Relaxed surfaces of In2GeS (I-42d)

Miller indices refer to the conventional cell with roughly a = 6.1 Å, c = 12.5 Å. A slab's termination, or an adsorbate's site, needn't be the most stable one. Unless it was free, the lattice is the bulk crystal's, which may come from another functional.

A (110) slab (4 Ge, 8 In and 4 S atoms), relaxed in r2SCAN:
16
Lattice="7.4817 0 0 -2.6552 6.9948 0 0 0 20.7828" pbc="T T F"
Ge -1.206 3.336 6.664
S 3.595 0.127 7.229
In 3.943 2.65 7.662
In -1.17 5.777 7.713
In -0.143 2.707 9.06
S 7.385 0.051 9.344
In 2.204 6.213 9.292
Ge 2.286 3.621 9.375
Ge 3.614 0.123 11.407
S 6.057 3.548 11.439
In 3.531 2.716 11.49
In -1.47 6.205 11.723
In 0.158 2.28 13.069
In 2.615 6.147 13.121
S 2.268 3.625 13.554
Ge -2.534 6.833 14.119

A (110) slab with C added as an adsorbate (1 C, 4 Ge, 8 In and 4 S atoms), relaxed in r2SCAN with the first 8 atoms held:
17
Lattice="7.4817 0 0 -2.6552 6.9948 0 0 0 20.7828" pbc="T T F"
Ge -1.206 3.336 5.414
S 3.595 0.127 5.979
In 3.943 2.65 6.412
In -1.17 5.777 6.463
In -0.143 2.707 7.81
In 2.204 6.213 8.042
S 7.385 0.051 8.094
Ge 2.286 3.621 8.125
Ge 3.605 0.227 10.144
S -1.308 3.508 10.066
In 3.707 2.839 10.201
In -1.403 6.098 10.32
In 2.731 6.077 11.567
C 4.817 6.504 12.071
S 3.046 3.727 12.524
In 0.076 1.792 12.699
Ge 5.087 4.982 13.218

A (110) slab (4 Ge, 8 In and 4 S atoms), relaxed in HSE06+D4 with the first 8 atoms held:
16
Lattice="7.4817 0 0 -2.6552 6.9948 0 0 0 20.7828" pbc="T T F"
Ge -1.206 3.336 5.414
S 3.595 0.127 5.979
In 3.943 2.65 6.412
In -1.17 5.777 6.463
In -0.143 2.707 7.81
In 2.204 6.213 8.042
S 7.385 0.051 8.094
Ge 2.286 3.621 8.125
Ge 3.602 0.126 10.132
S 6.053 3.555 10.141
In 3.545 2.709 10.211
In -1.481 6.204 10.402
In 0.158 2.28 11.74
In 2.609 6.133 11.811
S 2.257 3.621 12.236
Ge -2.538 6.825 12.799

A (110) slab with C added as an adsorbate (1 C, 4 Ge, 8 In and 4 S atoms), relaxed in HSE06+D4 with the first 8 atoms held:
17
Lattice="7.4817 0 0 -2.6552 6.9948 0 0 0 20.7828" pbc="T T F"
Ge -1.206 3.336 5.414
S 3.595 0.127 5.979
In 3.943 2.65 6.412
In -1.17 5.777 6.463
In -0.143 2.707 7.81
In 2.204 6.213 8.042
S 7.385 0.051 8.094
Ge 2.286 3.621 8.125
S -1.324 3.535 10.019
Ge 3.597 0.224 10.128
In 3.715 2.825 10.172
In -1.418 6.112 10.241
In 2.725 6.047 11.512
C 4.804 6.498 11.992
S 3.073 3.719 12.474
In 0.128 1.833 12.663
Ge 5.139 4.968 13.091
